Relaxed structures from a DFT study of these cases:
- an O vacancy with added N near the interface of amorphous Al2O3 on amorphous InGaZnO4
- an O vacancy near the interface of amorphous Al2O3 on amorphous InGaZnO4

They can include metastable forms and reference structures, such as a clean host or a free molecule. Learned potentials proposed many of the starting structures, and made any amorphous part.

A periodic cell (Al52Ga20In20NO157Zn20, charge +4, net moment 1 μB), relaxed in r2SCAN:
270
Lattice="11 0 0 0 11 0 0 0 25.6374" pbc="T T T"
Ga 8.298 3.736 0.108
O 7.61 9.471 0.21
O 0.309 9.907 0.24
In 2.632 3.973 0.498
Zn 3.545 0.547 0.692
O 5.743 7.184 0.658
Zn 6.897 0.159 0.771
In 9.445 9.098 1.045
Ga 5.727 5.302 1.096
In 3.633 7.532 1.094
O 5.849 3.226 1.177
O 9.026 5.223 1.16
In 0.044 6.154 1.224
O 1.451 7.73 1.156
O 3.878 5.396 1.356
Zn 0.128 2.892 1.615
O 9.17 3.018 1.62
O 3.365 9.83 1.626
O 0.305 0.978 1.699
O 3.052 2.206 1.655
Zn 1.489 9.648 1.839
O 0.978 4.482 2.218
O 5.797 0.293 2.41
O 8.759 10.632 2.426
O 9.658 7.529 2.526
Ga 5.829 2.138 2.591
O 6.422 5.563 2.881
Zn 8.446 5.871 3.016
Ga 10.34 0.29 3.085
O 4.317 7.708 3.118
Ga 2.868 2.038 3.458
O 0.391 9.739 3.479
In 4.27 9.895 3.527
Zn 8.892 2.918 3.559
O 1.035 6.714 3.721
O 7.232 2.081 3.777
O 4.619 2.703 3.907
Zn 4.984 4.725 3.963
Ga 1.368 4.877 4.005
Ga 10.732 7.997 3.978
In 7.347 10.926 4.127
O 2.926 0.39 4.215
Zn 2.852 7.147 4.247
O 9.381 4.596 4.274
In 6.022 7.341 4.337
O 1.674 3.022 4.398
O 10.132 1.503 4.454
O 6.002 9.404 4.546
O 3.225 5.226 4.625
O 7.943 6.934 4.975
Zn 1.59 10.214 5.016
O 2.937 8.844 5.139
O 8.782 10.077 5.417
Ga 5.675 2.455 5.534
O 6.163 4.247 5.542
Zn 0.154 2.961 5.656
O 10.681 8.174 5.785
O 6.548 0.929 5.931
O 0.864 4.901 5.928
In 8.248 5.023 5.937
O 5.108 6.822 6.207
In 9.759 0.571 6.417
In 2.801 4.088 6.435
In 8.667 8.282 6.578
O 4.133 2.389 6.664
Zn 0.278 6.532 6.698
O 0.806 10.775 6.712
In 3.847 8.273 6.933
O 9.725 2.646 7.007
Zn 2.733 0.898 7.096
O 1.52 2.531 7.195
O 9.396 6.319 7.318
Zn 5.655 5.367 7.401
O 4.128 10.367 7.369
O 1.731 7.639 7.583
In 6.268 10.819 7.635
O 7.405 4.479 7.799
O 7.027 8.842 7.787
Ga 0.756 9.238 7.773
O 8.363 0.454 8.038
O 3.992 4.551 8.184
In 8.038 2.573 8.424
O 10.048 9.024 8.512
Ga 4.336 2.639 8.627
O 6.037 1.868 8.679
In 0.223 3.05 8.738
Zn 8.608 5.567 8.939
O 4.184 8.232 9.034
O 3.269 1.091 9.126
O 1.861 9.705 9.281
Ga 3.814 10.117 9.303
O 5.922 6.01 9.523
O 10.858 1.191 9.609
O 9.428 3.871 9.559
Zn 2.147 7.612 9.564
In 6.295 8.127 9.605
In 9.298 10.896 9.801
O 5.663 10.33 9.904
Zn 1.555 0.486 9.992
O 1.599 3.877 10.061
Ga 4.365 5.196 10.145
Ga 9.907 7.897 10.075
O 8.25 7.059 10.161
O 0.379 6.888 10.323
O 4.371 3.333 10.439
O 8.099 1.531 10.543
Zn 6.134 1.301 10.559
O 3.027 6.39 10.783
O 9.721 9.408 11.145
Ga 2.736 2.948 11.268
Zn 6.994 5.832 11.378
In 9.126 3.029 11.508
O 3.444 9.314 11.53
In 1.094 5.316 11.564
O 2.086 1.285 11.659
O 5.137 5.684 12.025
Ga 4.251 7.359 11.958
O 5.995 8.226 11.952
Zn 5.13 10.221 12.084
O 5.285 1.154 12.225
O 10.874 3.521 12.343
O 8.02 4.567 12.332
O 2.629 4.119 12.677
Ga 2.335 9.152 13.014
Ga 9.966 9.393 12.976
Ga 1.077 1.039 13.116
O 10.341 0.235 13.195
O 0.587 8.463 13.372
Zn 4.315 4.579 13.458
O 0.425 5.709 13.542
O 3.362 7.677 13.528
Ga 6.057 1.79 13.734
O 7.921 2.103 13.722
Ga 6.795 8.467 13.725
O 8.593 8.469 13.693
O 6.037 10.142 13.939
O 1.998 10.692 13.946
O 5.914 3.628 14.021
Al 7.718 4.048 14.006
Al 0.121 4.035 14.078
O 0.775 2.308 14.374
Al 0.652 7.09 14.566
In 9.645 1.496 14.74
O 9.449 3.765 14.858
O 7.498 5.6 14.963
O 5.847 7.653 15.245
O 5.2 1.279 15.349
O 4.193 5.736 15.254
Al 3.771 7.574 15.334
O 3.621 9.466 15.351
Al 5.111 10.486 15.379
O 2.058 6.862 15.586
O 10.335 7.236 15.716
Al 2.137 10.397 15.726
O 3.121 3.412 15.76
Al 5.876 5.729 15.818
O 0.767 4.297 15.88
O 9.175 10.523 15.904
Al 2.519 5.111 16.003
Al 8.728 6.476 15.971
Al 1.472 2.55 16.103
O 2.281 1.004 16.335
Al 4.639 2.723 16.366
O 0.65 9.586 16.351
N 8.107 10.952 16.422
O 8.303 8.147 16.508
O 10.599 1.955 16.591
Al 9.986 8.82 16.569
Al 9.807 3.604 16.739
O 5.786 4.084 16.702
O 5.649 9.757 16.89
Al 6.616 8.221 16.975
O 8.928 5.139 17.148
O 8.063 2.767 17.221
O 3.99 7.65 17.31
O 6.637 6.359 17.396
Al 7.28 4.347 17.616
O 2.525 5.246 17.784
O 2.85 10.187 17.751
O 4.339 1.957 17.927
Al 4.29 9.27 17.927
Al 7.898 1.206 17.96
O 1.597 2.634 18.057
Al 1.153 9.604 18.115
Al 2.695 1.09 18.181
Al 2.795 6.865 18.374
O 10.216 9.091 18.439
O 10.333 3.535 18.52
O 1.42 7.947 18.579
O 6.502 0.529 18.71
Al 10.938 1.819 18.656
Al 1.24 4.33 18.688
O 0.921 0.225 18.813
O 9.371 0.828 18.811
O 6.798 8.489 18.762
O 0.164 5.733 18.902
Al 7.257 6.773 19.167
O 7.527 4.732 19.332
Al 9.495 5.04 19.286
O 9.005 6.835 19.349
Al 10.765 7.403 19.308
Al 5.129 1.516 19.496
O 4.615 9.337 19.693
Al 9.524 10.285 19.66
O 3.401 0.885 19.911
Al 6.427 9.95 19.862
O 3.524 6.725 19.974
O 0.511 1.928 20.445
O 6.016 2.821 20.435
O 1.959 4.25 20.358
O 6.014 6.389 20.382
O 8.055 10.166 20.538
Al 1.022 0.208 20.728
Al 6.19 4.632 20.81
Al 4.91 7.753 20.798
O 2.104 9.759 20.826
O 5.634 0.361 20.948
O 9.822 4.681 20.991
O 0.174 7.474 21.011
Al 3.792 10.448 20.997
Al 3.015 5.477 21.11
O 10.52 10.314 21.052
Al 1.354 3.009 21.496
O 6.262 8.79 21.504
O 4.437 4.56 21.669
Al 6.611 1.711 21.783
Al 1.718 8.173 21.79
Al 0.122 5.779 21.866
O 3.661 8.294 22.016
O 1.896 6.302 22.185
Al 7.668 9.587 22.17
O 8.276 2.297 22.256
O 7.228 4.826 22.311
Al 8.899 4.134 22.419
O 1.03 0.457 22.535
O 2.739 2.433 22.499
O 0.541 4.012 22.657
O 3.905 10.932 22.793
Al 4.18 3.344 22.932
Al 10.666 10.203 22.864
O 9.133 9.052 22.995
O 7.139 0.107 23.112
O 5.635 2.336 23.148
O 9.871 5.977 23.108
Al 2.494 0.848 23.327
O 0.824 8.843 23.289
O 5.083 6.485 23.56
Al 4.188 7.944 23.648
Al 6.619 5.771 23.693
Al 8.508 1.373 23.787
Al 9.34 7.456 23.795
Al 5.4 10.857 23.762
O 9.988 0.452 24.158
O 9.344 3.652 24.174
O 7.637 7.152 24.212
Al 0.122 3.955 24.336
O 5.418 9.147 24.251
O 4.097 3.465 24.693
O 2.882 8.06 24.788
O 2.153 0.535 24.982
Al 1.097 8.39 25.03
Al 5.72 2.618 25.056
O 6.706 4.627 25.094
O 7.551 1.952 25.203
Al 6.596 8.211 25.194
O 5.236 0.798 25.276
O 0.563 2.561 25.314
O 1.035 5.139 25.259
O 10.308 7.64 25.28
Al 0.424 0.738 25.467

A periodic cell (Al52Ga20In20NO157Zn20, charge +2, net moment 1 μB), relaxed in r2SCAN:
270
Lattice="11 0 0 0 11 0 0 0 25.6374" pbc="T T T"
O 7.613 9.487 0.231
Ga 8.348 3.76 0.318
O 0.321 9.925 0.262
In 2.623 3.95 0.502
Zn 7.009 0.263 0.713
Zn 3.599 0.532 0.682
O 5.743 7.187 0.684
Ga 5.736 5.298 1.094
O 9.013 5.339 1.106
In 3.616 7.505 1.102
In 9.448 9.1 1.058
O 5.891 3.23 1.193
In 10.989 6.151 1.181
O 1.431 7.724 1.171
O 3.882 5.375 1.363
O 3.132 2.198 1.646
O 9.134 2.667 1.611
Zn 0.034 2.907 1.645
O 3.377 9.815 1.616
O 0.46 0.984 1.757
Zn 1.499 9.652 1.862
O 0.971 4.484 2.199
O 5.851 0.291 2.378
O 8.799 10.636 2.443
Ga 5.806 2.127 2.592
O 9.656 7.567 2.555
O 6.415 5.557 2.895
Zn 8.468 5.845 2.946
Ga 10.373 0.331 3.068
O 4.302 7.692 3.124
Ga 2.847 2.023 3.43
Zn 8.848 2.903 3.49
O 0.402 9.753 3.501
In 4.295 9.885 3.505
O 7.168 2.111 3.849
O 1.026 6.72 3.766
O 4.591 2.701 3.906
Zn 4.965 4.711 3.951
Ga 1.356 4.875 3.986
Ga 10.732 8.02 3.994
In 7.362 10.928 4.113
O 2.947 0.378 4.19
O 9.355 4.565 4.26
Zn 2.845 7.145 4.265
In 6.026 7.319 4.324
O 1.663 3.01 4.381
O 10.119 1.492 4.477
O 6.027 9.384 4.501
O 3.209 5.217 4.622
O 7.935 6.926 4.998
Zn 1.613 10.227 5.014
O 2.948 8.847 5.147
O 8.764 10.069 5.44
Ga 5.679 2.435 5.506
Zn 0.111 2.961 5.626
O 6.127 4.243 5.557
O 10.678 8.183 5.811
O 6.502 0.884 5.925
O 0.842 4.878 5.911
In 8.228 5.006 5.922
O 5.099 6.819 6.204
In 9.757 0.56 6.43
In 2.783 4.051 6.409
In 8.649 8.268 6.585
O 4.12 2.364 6.659
Zn 0.262 6.51 6.681
O 0.81 10.763 6.71
In 3.837 8.26 6.941
O 9.701 2.643 7.015
Zn 2.704 0.887 7.113
O 1.492 2.519 7.185
O 9.39 6.297 7.314
Zn 5.631 5.344 7.388
O 4.106 10.353 7.386
O 1.717 7.614 7.578
In 6.247 10.809 7.639
Ga 0.728 9.211 7.748
O 7.391 4.473 7.797
O 6.997 8.832 7.781
O 8.338 0.441 8.039
O 3.962 4.536 8.171
In 8.019 2.566 8.431
O 10.027 9.014 8.514
Ga 4.309 2.628 8.618
O 6.011 1.861 8.675
In 0.191 3.037 8.735
Zn 8.601 5.554 8.94
O 4.162 8.22 9.043
O 3.242 1.076 9.138
O 1.833 9.677 9.275
Ga 3.785 10.1 9.316
O 10.851 1.141 9.519
O 5.886 5.998 9.519
O 9.4 3.857 9.582
Zn 2.1 7.593 9.56
In 6.269 8.115 9.594
In 9.275 10.891 9.81
O 5.64 10.318 9.918
Zn 1.527 0.453 10.004
O 1.56 3.866 10.06
Ga 4.33 5.184 10.145
O 8.222 7.073 10.128
Ga 9.879 7.905 10.091
O 0.336 6.869 10.32
O 4.327 3.32 10.43
Zn 6.114 1.283 10.55
O 8.075 1.531 10.52
O 2.986 6.383 10.775
O 9.711 9.413 11.162
Ga 2.695 2.932 11.268
Zn 6.945 5.898 11.386
O 3.417 9.325 11.531
In 9.037 3.043 11.558
In 1.031 5.294 11.572
O 2.011 1.282 11.664
Ga 4.21 7.349 11.945
O 5.974 8.173 11.931
O 5.081 5.665 12.015
Zn 5.108 10.218 12.086
O 5.249 1.165 12.21
O 10.819 3.537 12.346
O 8.029 4.692 12.326
O 2.596 4.111 12.669
Ga 2.309 9.159 13.026
Ga 9.927 9.409 13.022
Ga 1.004 1.035 13.136
O 10.269 0.262 13.172
O 0.561 8.467 13.378
O 7.906 2.231 13.488
Zn 4.263 4.592 13.478
O 3.346 7.683 13.524
O 0.395 5.709 13.554
O 8.568 8.384 13.625
Ga 6.055 1.854 13.678
Ga 6.78 8.433 13.718
O 6.027 10.111 13.892
O 5.898 3.677 14.021
Al 7.704 4.115 13.973
O 1.956 10.696 13.953
Al 0.09 4.025 14.094
O 0.739 2.312 14.379
Al 0.638 7.093 14.579
In 9.489 1.485 14.748
O 9.411 3.752 14.878
O 7.497 5.62 14.978
O 5.834 7.644 15.239
O 5.234 1.29 15.3
O 4.189 5.738 15.261
Al 3.768 7.581 15.334
O 3.635 9.485 15.328
Al 5.139 10.493 15.351
O 2.059 6.862 15.578
O 3.128 3.41 15.749
O 10.334 7.239 15.735
Al 2.144 10.399 15.736
Al 5.873 5.719 15.834
O 0.784 4.312 15.861
O 9.351 10.348 15.864
Al 2.51 5.107 16.002
Al 8.742 6.466 15.99
N 8.38 0.263 16.099
Al 1.447 2.546 16.102
O 2.294 1.013 16.331
Al 4.648 2.715 16.343
O 0.728 9.517 16.386
O 8.297 8.102 16.547
O 10.643 1.981 16.619
Al 9.977 8.838 16.602
O 5.795 4.069 16.696
Al 9.767 3.565 16.769
O 5.676 9.756 16.859
Al 6.616 8.206 16.972
O 8.917 5.127 17.169
O 8.071 2.752 17.252
O 3.988 7.667 17.302
O 6.598 6.346 17.415
Al 7.275 4.309 17.641
Al 7.963 1.077 17.795
O 2.523 5.254 17.784
O 2.892 10.207 17.758
O 4.385 1.944 17.903
Al 4.324 9.281 17.923
O 1.629 2.647 18.065
Al 1.196 9.598 18.128
Al 2.724 1.107 18.177
Al 2.809 6.869 18.379
O 10.353 3.549 18.538
O 10.245 9.076 18.477
Al 10.948 1.812 18.625
O 1.457 7.956 18.643
O 6.56 0.499 18.664
Al 1.233 4.335 18.691
O 0.952 0.222 18.817
O 9.396 0.805 18.786
O 6.774 8.476 18.76
O 0.168 5.756 18.899
Al 7.249 6.762 19.171
O 7.529 4.736 19.345
Al 9.5 5.056 19.274
Al 10.769 7.419 19.331
O 8.999 6.842 19.358
Al 5.206 1.518 19.469
O 4.618 9.336 19.694
Al 9.546 10.294 19.667
Al 6.449 9.951 19.844
O 3.425 0.928 19.899
O 3.544 6.714 19.97
O 0.522 1.933 20.433
O 1.951 4.263 20.368
O 6.022 6.381 20.402
O 6.058 2.804 20.463
O 8.073 10.141 20.533
Al 1.04 0.218 20.725
Al 6.207 4.618 20.831
Al 4.919 7.757 20.801
O 5.642 0.356 20.892
O 2.143 9.783 20.851
O 9.833 4.722 20.987
O 0.165 7.486 21.044
Al 3.832 10.506 20.967
Al 3.021 5.482 21.113
O 10.538 10.331 21.067
Al 1.359 3.005 21.496
O 6.267 8.783 21.505
O 4.443 4.567 21.668
Al 6.659 1.661 21.84
Al 1.734 8.191 21.806
Al 0.121 5.787 21.874
O 3.663 8.236 22.038
O 1.887 6.293 22.191
Al 7.66 9.612 22.177
O 8.325 2.338 22.267
O 7.246 4.85 22.334
Al 8.925 4.189 22.426
O 1.047 0.492 22.532
O 2.75 2.456 22.513
O 0.51 3.988 22.66
O 3.928 10.942 22.775
Al 4.2 3.361 22.942
Al 10.673 10.245 22.883
O 7.051 0.103 23.032
O 9.136 9.081 23.013
O 5.668 2.393 23.147
O 9.847 5.94 23.139
Al 2.52 0.855 23.32
O 0.842 8.882 23.299
O 5.078 6.442 23.624
Al 6.633 5.764 23.734
Al 4.191 7.908 23.67
Al 9.328 7.465 23.796
Al 5.408 10.832 23.77
Al 8.754 1.715 23.891
O 10.059 0.534 24.198
O 9.37 3.54 24.222
O 7.628 7.176 24.216
O 5.399 9.127 24.279
Al 0.154 3.946 24.353
O 4.115 3.479 24.706
O 2.873 8.04 24.799
O 2.194 0.527 24.976
Al 5.766 2.643 25.044
Al 1.095 8.406 25.04
O 6.745 4.613 25.121
O 7.555 1.958 25.201
O 1.046 5.162 25.238
Al 6.597 8.224 25.227
O 5.252 0.812 25.257
O 10.323 7.675 25.253
O 0.647 2.586 25.36
Al 0.493 0.753 25.517

A periodic cell (Al52Ga20In20NO157Zn20, charge +3), relaxed in r2SCAN:
270
Lattice="11 0 0 0 11 0 0 0 25.6374" pbc="T T T"
O 7.6 9.494 0.226
Ga 8.328 3.766 0.313
O 0.3 9.929 0.257
In 2.608 3.959 0.511
Zn 7 0.27 0.707
Zn 3.579 0.536 0.676
O 5.715 7.191 0.652
Ga 5.723 5.309 1.085
O 9 5.345 1.09
In 3.598 7.513 1.096
In 9.434 9.1 1.054
O 5.892 3.242 1.189
In 10.978 6.156 1.173
O 1.418 7.731 1.163
O 3.871 5.382 1.371
O 3.132 2.202 1.647
O 9.118 2.672 1.603
Zn 0.018 2.914 1.642
O 3.361 9.826 1.619
O 0.45 0.991 1.751
Zn 1.483 9.657 1.852
O 0.963 4.489 2.195
O 5.844 0.294 2.377
O 8.787 10.64 2.436
O 9.656 7.569 2.55
Ga 5.79 2.13 2.58
O 6.413 5.576 2.88
Zn 8.465 5.849 2.929
Ga 10.362 0.333 3.056
O 4.302 7.706 3.116
Ga 2.849 2.025 3.431
Zn 8.836 2.908 3.481
O 0.396 9.76 3.499
In 4.285 9.893 3.504
O 7.152 2.12 3.845
O 1.026 6.724 3.769
O 4.59 2.711 3.903
Zn 4.963 4.722 3.93
Ga 1.355 4.881 3.982
Ga 10.732 8.024 3.99
In 7.355 10.931 4.105
O 2.953 0.392 4.22
O 9.361 4.569 4.243
Zn 2.846 7.153 4.258
In 6.032 7.334 4.308
O 1.667 3.019 4.375
O 10.111 1.499 4.462
O 6.013 9.4 4.518
O 3.212 5.226 4.618
O 7.944 6.941 4.982
Zn 1.606 10.229 5.009
O 2.944 8.851 5.148
O 8.762 10.057 5.42
Ga 5.718 2.445 5.481
O 6.141 4.261 5.534
Zn 0.123 2.956 5.612
O 10.694 8.19 5.812
O 6.561 0.91 5.946
O 0.851 4.872 5.917
In 8.237 5.024 5.898
O 5.121 6.829 6.194
In 9.759 0.549 6.396
In 2.801 4.048 6.393
In 8.658 8.267 6.572
O 4.162 2.377 6.651
Zn 0.28 6.512 6.67
O 0.807 10.767 6.711
In 3.854 8.262 6.93
O 9.742 2.619 7.016
Zn 2.757 0.886 7.076
O 1.53 2.502 7.169
Zn 5.646 5.331 7.343
O 9.4 6.306 7.303
O 4.138 10.355 7.373
O 1.738 7.611 7.579
In 6.277 10.806 7.639
Ga 0.748 9.205 7.73
O 7.408 4.466 7.773
O 7.037 8.834 7.805
O 8.375 0.442 8.037
O 3.988 4.544 8.165
In 8.042 2.561 8.402
O 10.054 9.012 8.518
Ga 4.345 2.629 8.604
O 6.046 1.86 8.686
In 0.231 3.028 8.707
Zn 8.607 5.553 8.913
O 4.19 8.218 9.035
O 3.271 1.084 9.124
O 1.86 9.691 9.257
Ga 3.813 10.105 9.299
O 9.432 3.859 9.542
O 5.93 5.986 9.527
Zn 2.141 7.607 9.558
In 6.299 8.105 9.608
O 10.857 1.205 9.661
In 9.311 10.88 9.791
O 5.66 10.321 9.911
Zn 1.556 0.468 9.98
O 1.594 3.86 10.046
Ga 4.352 5.186 10.108
Ga 9.907 7.879 10.067
O 8.255 7.032 10.159
O 0.382 6.877 10.329
O 4.369 3.327 10.422
Zn 6.138 1.298 10.561
O 8.103 1.506 10.551
O 3.028 6.38 10.774
O 9.71 9.388 11.143
Ga 2.737 2.926 11.248
Zn 6.987 5.765 11.35
In 9.156 3.004 11.478
O 3.438 9.31 11.519
In 1.097 5.297 11.555
O 2.081 1.268 11.658
O 5.138 5.681 12.024
Ga 4.253 7.348 11.95
O 5.991 8.232 11.954
Zn 5.135 10.214 12.063
O 5.273 1.15 12.221
O 10.883 3.508 12.34
O 8.02 4.516 12.32
O 2.63 4.098 12.66
Ga 2.338 9.155 13.007
Ga 9.973 9.386 12.968
Ga 1.068 1.036 13.118
O 10.338 0.222 13.209
Zn 4.311 4.568 13.442
O 0.593 8.454 13.357
O 0.425 5.695 13.535
O 3.368 7.682 13.523
Ga 6.04 1.779 13.735
Ga 6.791 8.469 13.721
O 8.591 8.507 13.723
O 7.899 2.073 13.772
O 6.039 10.148 13.937
O 1.996 10.688 13.95
O 5.907 3.619 14.004
Al 7.716 4.016 14.001
Al 0.112 4.019 14.077
O 0.759 2.294 14.384
Al 0.66 7.082 14.551
In 9.617 1.451 14.778
O 9.446 3.75 14.856
O 7.5 5.583 14.945
O 4.191 5.732 15.243
O 5.849 7.645 15.236
Al 3.775 7.57 15.328
O 5.189 1.275 15.356
O 3.623 9.464 15.354
Al 5.105 10.485 15.371
O 2.061 6.862 15.576
O 10.344 7.234 15.696
Al 2.137 10.398 15.734
O 3.119 3.411 15.755
Al 5.876 5.721 15.8
O 0.768 4.297 15.871
Al 8.745 6.458 15.937
Al 2.519 5.11 15.998
O 9.152 10.547 16.004
Al 1.469 2.553 16.102
O 2.278 1.009 16.335
Al 4.631 2.721 16.375
O 0.644 9.592 16.355
O 8.305 8.104 16.492
O 10.595 1.954 16.611
Al 9.973 8.81 16.568
Al 9.794 3.603 16.74
O 5.783 4.078 16.687
O 5.682 9.762 16.868
Al 6.628 8.206 16.975
N 8.437 10.737 17.017
O 8.933 5.149 17.137
O 8.056 2.793 17.214
O 3.999 7.654 17.299
O 6.626 6.335 17.392
Al 7.27 4.38 17.609
O 2.857 10.19 17.742
O 2.526 5.252 17.779
O 4.327 1.975 17.942
Al 4.307 9.275 17.914
Al 7.865 1.261 17.998
O 1.596 2.65 18.052
Al 1.158 9.602 18.121
Al 2.69 1.098 18.183
Al 2.809 6.869 18.373
O 10.331 3.55 18.519
O 10.246 9.078 18.452
O 1.438 7.947 18.585
O 6.468 0.556 18.708
Al 10.95 1.839 18.651
Al 1.236 4.345 18.688
O 0.918 0.234 18.796
O 9.367 0.868 18.843
O 6.763 8.468 18.758
O 0.159 5.748 18.885
Al 7.246 6.764 19.179
O 7.534 4.735 19.328
Al 9.491 5.056 19.276
O 8.997 6.848 19.346
Al 10.768 7.412 19.314
Al 5.116 1.534 19.524
Al 9.505 10.278 19.644
O 4.594 9.334 19.681
O 3.361 0.907 19.917
Al 6.404 9.949 19.856
O 3.521 6.721 19.974
O 0.51 1.942 20.431
O 1.942 4.262 20.363
O 6.002 6.371 20.384
O 6.039 2.804 20.469
O 8.034 10.173 20.517
Al 1.02 0.217 20.716
Al 6.185 4.615 20.836
Al 4.904 7.748 20.8
O 2.099 9.764 20.82
O 5.585 0.352 20.919
O 9.826 4.717 20.982
O 0.16 7.481 21.024
O 10.506 10.339 21.041
Al 3.791 10.467 20.99
Al 3.006 5.483 21.117
Al 1.346 3.011 21.501
O 6.258 8.778 21.48
O 4.423 4.56 21.663
Al 1.711 8.193 21.801
Al 6.636 1.656 21.855
Al 0.109 5.79 21.876
O 3.65 8.281 22.022
O 1.878 6.304 22.192
Al 7.638 9.622 22.17
O 8.304 2.343 22.261
O 7.23 4.858 22.325
Al 8.907 4.2 22.424
O 1.029 0.489 22.514
O 2.731 2.459 22.515
O 0.504 4.003 22.659
O 3.89 10.937 22.788
Al 10.648 10.25 22.868
O 7.025 0.106 23.026
Al 4.178 3.367 22.951
O 9.117 9.086 22.993
O 5.642 2.394 23.15
O 9.824 5.95 23.123
Al 2.491 0.861 23.322
O 0.818 8.886 23.286
O 5.059 6.461 23.563
Al 6.61 5.778 23.723
Al 4.173 7.927 23.658
Al 9.309 7.473 23.788
Al 5.381 10.845 23.77
Al 8.746 1.73 23.887
O 10.044 0.54 24.183
O 9.357 3.549 24.21
O 7.607 7.187 24.203
O 5.386 9.137 24.266
Al 0.142 3.952 24.352
O 4.099 3.491 24.711
O 2.856 8.05 24.788
O 2.169 0.532 24.976
Al 5.751 2.652 25.044
Al 1.077 8.413 25.031
O 6.723 4.625 25.107
O 7.541 1.967 25.191
O 1.036 5.167 25.233
O 10.306 7.68 25.242
Al 6.583 8.238 25.218
O 5.237 0.822 25.26
O 0.626 2.59 25.356
Al 0.471 0.758 25.516
